Relaxed structures: P-62m NaO(10-10) on Fd-3m La2Zr2O7(110)

3 cells of NaO(10-10) on 1 of La2Zr2O7(110), with [1-213] along [1-10]; the film is strained by +2.0% and +0.1% in the plane and −0.5% along its normal. The learned potential PET-MAD placed the film on the substrate, for up to three pairs of terminations. DFT then relaxed up to 6 Å on each side of the interface, with the rest of the substrate held and the rest of the film rigid, and the same atoms of each slab alone.

The interface (20 La, 72 Na, 142 O and 20 Zr atoms), relaxed in r2SCAN+rVV10:
254
Lattice="7.6252 0 0 0 10.7837 0 0 0 53.76" pbc="T T F"
O 1.7 8.136 6.853
O 5.925 8.134 6.859
La 3.809 9.623 7.081
Zr 0 9.255 7.178
O 1.493 0.008 7.405
O 6.132 0.007 7.405
O 3.814 0.68 8.726
O 0 2.134 8.947
O 3.813 5.228 8.936
La 1.927 6.744 8.859
La 5.697 6.744 8.853
O 3.81 8.34 8.892
Zr 1.81 1.202 9.022
Zr 5.815 1.199 9.021
O 0 5.549 9.005
O 0.003 8.571 9.012
O 2.254 2.711 10.398
O 5.368 2.712 10.394
O 1.597 10.747 10.544
O 6.027 10.748 10.546
Zr 3.811 4.118 10.704
La 7.624 4.053 10.699
La 3.812 9.314 10.934
Zr 0 9.361 10.925
O 2.242 5.39 11.208
O 5.381 5.387 11.213
O 1.597 8.108 11.186
O 6.028 8.105 11.182
O 3.813 0 12.744
La 1.906 1.348 12.744
La 5.719 1.348 12.744
O 0 2.696 12.744
O 3.813 3.158 12.744
O 0 5.854 12.744
Zr 1.906 6.74 12.744
Zr 5.719 6.74 12.744
O 3.813 7.626 12.744
O 0 10.322 12.744
O 2.233 5.392 14.323
O 5.392 5.392 14.323
O 1.579 8.088 14.323
O 6.046 8.088 14.323
La 0 4.044 14.65
Zr 3.813 4.044 14.65
Zr 0 9.436 14.65
La 3.813 9.436 14.65
O 1.579 0 14.977
O 6.046 0 14.977
O 2.233 2.696 14.977
O 5.392 2.696 14.977
O 3.813 0.462 16.556
Zr 1.906 1.348 16.556
Zr 5.719 1.348 16.556
O 0 2.234 16.556
O 3.813 4.93 16.556
O 0 5.392 16.556
La 1.906 6.74 16.556
La 5.719 6.74 16.556
O 3.813 8.088 16.556
O 0 8.55 16.556
O 1.579 0 18.136
O 6.046 0 18.136
O 2.233 2.696 18.136
O 5.392 2.696 18.136
La 0 4.044 18.463
Zr 3.813 4.044 18.463
Zr 0 9.436 18.463
La 3.813 9.436 18.463
O 2.233 5.392 18.79
O 5.392 5.392 18.79
O 1.579 8.088 18.79
O 6.046 8.088 18.79
O 3.813 0 20.369
La 1.906 1.348 20.369
La 5.719 1.348 20.369
O 0 2.696 20.369
O 3.813 3.158 20.369
O 0 5.854 20.369
Zr 1.906 6.74 20.369
Zr 5.719 6.74 20.369
O 3.813 7.626 20.369
O 0 10.322 20.369
O 2.226 5.363 21.903
O 5.378 5.369 21.943
O 1.603 8.106 21.909
O 6.053 8.122 21.891
Zr 0.052 9.396 22.24
La 3.821 9.38 22.213
Zr 3.796 4.07 22.375
La 7.6 4.008 22.46
O 1.609 0.021 22.578
O 6.077 10.754 22.6
O 2.213 2.716 22.71
O 5.379 2.686 22.785
La 1.856 6.735 24.038
Zr 5.85 1.159 24.129
O 3.735 8.2 24.094
O 7.577 8.415 24.074
Zr 1.891 1.288 24.215
O 3.738 5.077 24.197
La 5.626 6.724 24.164
O 3.866 0.522 24.318
O 0.008 2.18 24.331
O 7.555 5.353 24.36
O 1.354 10.527 25.386
O 6.229 0.155 25.907
O 1.787 7.91 26.039
O 5.687 8.208 26.014
Zr 7.581 9.088 26.002
La 3.581 9.56 26.011
Na 3.534 4.174 26.204
O 2.405 2.139 26.318
Na 7.214 4.494 26.598
Na 0.497 1.068 27.134
O 2.972 1.133 27.299
O 5.237 5.437 27.296
Na 5.22 1.55 27.416
O 5.151 3.975 27.704
Na 2.019 7.038 27.975
Na 5.422 7.582 27.997
O 0.007 8.298 28.042
O 0.774 9.581 27.967
O 1.278 4.879 28.589
Na 2.114 2.65 28.889
O 7.428 2.188 29.206
O 4.529 9.332 29.239
Na 4.194 5.549 29.294
O 3.684 8.056 29.33
O 6.365 1.115 29.419
Na 2.395 10.195 29.37
Na 7.478 6.539 29.484
Na 6.856 9.738 29.531
Na 5.285 3.001 29.655
O 1.869 5.59 29.803
Na 7.593 4.067 30.708
Na 4.737 0.409 30.877
Na 2.155 7.602 30.948
O 2.568 1.089 31.042
O 3.422 2.355 30.986
O 5.978 5.866 31.017
O 0.882 9.477 31.146
Na 0.201 1.062 31.217
O 5.138 4.612 31.171
Na 5.117 8.133 31.234
O 7.586 8.248 31.152
Na 2.766 4.524 31.527
Na 5.196 2.818 32.684
Na 0.113 6.412 32.684
Na 2.654 10.007 32.684
O 6.015 0.477 32.855
O 7.612 2.856 32.857
O 0.932 4.071 32.855
O 2.529 6.451 32.857
O 3.473 7.666 32.855
O 5.071 10.046 32.857
Na 2.226 2.218 33.028
Na 4.768 5.812 33.028
Na 7.309 9.407 33.028
O 2.184 0.486 34.608
Na 4.531 0.604 34.609
Na 7.504 1.186 34.607
O 3.812 2.863 34.608
O 4.725 4.081 34.608
Na 7.073 4.198 34.609
Na 2.421 4.781 34.607
O 6.354 6.458 34.608
O 7.267 7.676 34.608
Na 1.989 7.793 34.609
Na 4.962 8.375 34.607
O 1.27 10.052 34.608
Na 2.226 2.216 36.189
Na 4.768 5.81 36.189
Na 7.31 9.405 36.189
O 6.016 0.477 36.363
O 7.612 2.857 36.359
O 0.932 4.071 36.363
O 2.529 6.451 36.359
O 3.474 7.666 36.363
O 5.071 10.046 36.359
Na 5.197 2.816 36.531
Na 0.113 6.41 36.531
Na 2.655 10.005 36.531
Na 0.113 1.02 37.945
Na 2.654 4.615 37.945
Na 5.196 8.21 37.945
O 2.529 1.059 38.117
O 3.473 2.274 38.116
O 5.071 4.654 38.117
O 6.015 5.869 38.116
O 7.612 8.248 38.117
O 0.932 9.463 38.116
Na 4.768 0.42 38.289
Na 7.309 4.015 38.289
Na 2.226 7.609 38.289
O 6.354 1.066 39.869
O 7.267 2.284 39.869
Na 1.989 2.401 39.869
Na 4.962 2.983 39.868
O 1.27 4.66 39.869
O 2.184 5.878 39.869
Na 4.531 5.996 39.869
Na 7.504 6.578 39.868
O 3.812 8.255 39.869
O 4.725 9.473 39.869
Na 7.073 9.59 39.869
Na 2.421 10.173 39.868
Na 4.768 0.418 41.45
Na 7.31 4.013 41.45
Na 2.226 7.608 41.45
O 2.529 1.059 41.619
O 3.474 2.274 41.624
O 5.071 4.654 41.619
O 6.016 5.869 41.624
O 7.612 8.248 41.619
O 0.932 9.463 41.624
Na 0.113 1.019 41.792
Na 2.655 4.613 41.792
Na 5.197 8.208 41.792
Na 5.203 2.816 43.209
Na 0.12 6.411 43.209
Na 2.662 10.005 43.209
O 6.002 0.489 43.348
O 0.025 2.837 43.345
O 0.919 4.083 43.348
O 2.567 6.432 43.345
O 3.46 7.678 43.348
O 5.108 10.027 43.345
Na 2.226 2.225 43.565
Na 4.768 5.82 43.565
Na 7.309 9.415 43.565
Na 4.518 0.609 45.051
Na 7.507 1.186 45.137
Na 7.059 4.204 45.051
Na 2.424 4.781 45.137
Na 1.976 7.798 45.051
Na 4.965 8.375 45.137
O 2.179 0.496 45.234
O 3.839 2.848 45.228
O 4.721 4.09 45.234
O 6.381 6.442 45.228
O 7.263 7.685 45.234
O 1.298 10.037 45.228
Na 2.109 2.307 46.74
O 0 2.875 46.743
Na 4.651 5.902 46.74
O 2.542 6.47 46.743
Na 7.192 9.496 46.74
O 5.084 10.065 46.743
O 5.951 0.515 46.763
O 0.868 4.109 46.763
O 3.41 7.704 46.763
Na 5.471 2.631 46.962
Na 0.387 6.226 46.962
Na 2.929 9.82 46.962

The strained slab of P-62m NaO(10-10) alone (72 Na and 72 O atoms), relaxed in r2SCAN+rVV10:
144
Lattice="7.6252 0 0 0 10.7837 0 0 0 33.6" pbc="T T F"
Na 0.402 0.837 7.064
Na 2.943 4.432 7.064
Na 5.485 8.027 7.063
Na 4.654 0.527 7.311
O 2.55 1.085 7.282
O 3.421 2.323 7.279
Na 7.196 4.121 7.311
O 5.091 4.68 7.282
O 5.963 5.917 7.279
Na 2.113 7.715 7.311
O 0.009 8.274 7.282
O 0.881 9.511 7.279
O 6.389 1.064 8.799
O 7.267 2.304 8.798
O 1.306 4.659 8.8
O 2.183 5.899 8.799
O 3.848 8.253 8.799
O 4.726 9.494 8.799
Na 4.968 2.998 8.883
Na 7.51 6.592 8.883
Na 2.427 10.187 8.883
Na 1.979 2.417 8.974
Na 4.521 6.012 8.974
Na 7.063 9.606 8.974
Na 4.773 0.439 10.458
Na 7.315 4.033 10.458
Na 2.231 7.628 10.458
O 2.57 1.051 10.692
O 3.464 2.301 10.694
O 5.112 4.646 10.692
O 6.006 5.896 10.694
O 0.028 8.24 10.692
O 0.923 9.49 10.694
Na 0.126 1.027 10.812
Na 2.667 4.622 10.812
Na 5.209 8.216 10.812
Na 5.2 2.829 12.244
Na 0.116 6.423 12.244
Na 2.658 10.018 12.244
O 6.019 0.488 12.415
O 7.616 2.867 12.417
O 0.935 4.082 12.415
O 2.533 6.462 12.417
O 3.477 7.677 12.415
O 5.074 10.057 12.417
Na 2.229 2.229 12.588
Na 4.771 5.823 12.588
Na 7.313 9.418 12.588
O 2.187 0.498 14.169
Na 4.535 0.615 14.169
Na 7.508 1.197 14.168
O 3.815 2.874 14.169
O 4.729 4.092 14.169
Na 7.076 4.21 14.169
Na 2.424 4.792 14.168
O 6.357 6.469 14.169
O 7.271 7.687 14.169
Na 1.993 7.804 14.169
Na 4.966 8.386 14.168
O 1.274 10.063 14.169
Na 2.23 2.227 15.75
Na 4.772 5.821 15.75
Na 7.313 9.416 15.75
O 6.02 0.488 15.924
O 7.616 2.868 15.919
O 0.936 4.082 15.924
O 2.533 6.462 15.919
O 3.478 7.677 15.924
O 5.074 10.057 15.919
Na 5.201 2.827 16.091
Na 0.117 6.422 16.091
Na 2.659 10.016 16.091
Na 0.116 1.032 17.505
Na 2.658 4.626 17.505
Na 5.2 8.221 17.505
O 2.533 1.07 17.678
O 3.477 2.285 17.676
O 5.074 4.665 17.678
O 6.019 5.88 17.676
O 7.616 8.259 17.678
O 0.935 9.474 17.676
Na 4.771 0.431 17.849
Na 7.313 4.026 17.849
Na 2.229 7.62 17.849
O 6.357 1.077 19.43
O 7.271 2.295 19.429
Na 1.993 2.412 19.43
Na 4.966 2.994 19.429
O 1.274 4.671 19.43
O 2.187 5.889 19.429
Na 4.535 6.007 19.43
Na 7.508 6.589 19.429
O 3.815 8.266 19.43
O 4.729 9.484 19.429
Na 7.076 9.601 19.43
Na 2.424 10.184 19.429
Na 4.772 0.43 21.011
Na 7.313 4.024 21.011
Na 2.23 7.619 21.011
O 2.533 1.07 21.18
O 3.478 2.285 21.184
O 5.074 4.665 21.18
O 6.02 5.88 21.184
O 7.616 8.26 21.18
O 0.936 9.474 21.184
Na 0.117 1.03 21.352
Na 2.659 4.624 21.352
Na 5.201 8.219 21.352
Na 5.207 2.827 22.769
Na 0.123 6.422 22.769
Na 2.665 10.016 22.769
O 6.006 0.5 22.908
O 0.028 2.849 22.906
O 0.922 4.094 22.908
O 2.57 6.443 22.906
O 3.464 7.689 22.908
O 5.112 10.038 22.906
Na 2.229 2.237 23.125
Na 4.771 5.831 23.125
Na 7.313 9.426 23.125
Na 4.521 0.621 24.612
Na 7.063 4.215 24.612
Na 1.98 7.81 24.612
Na 7.511 1.197 24.698
Na 2.427 4.792 24.698
Na 4.969 8.387 24.698
O 2.183 0.507 24.795
O 3.843 2.859 24.789
O 4.725 4.102 24.795
O 6.385 6.453 24.789
O 7.266 7.696 24.795
O 1.301 10.048 24.789
O 5.955 0.526 26.323
Na 2.112 2.318 26.301
O 0.004 2.887 26.304
O 0.872 4.12 26.323
Na 4.654 5.913 26.301
O 2.545 6.481 26.304
O 3.413 7.715 26.323
Na 7.196 9.507 26.301
O 5.087 10.076 26.304
Na 5.474 2.642 26.523
Na 0.391 6.237 26.523
Na 2.933 9.831 26.523
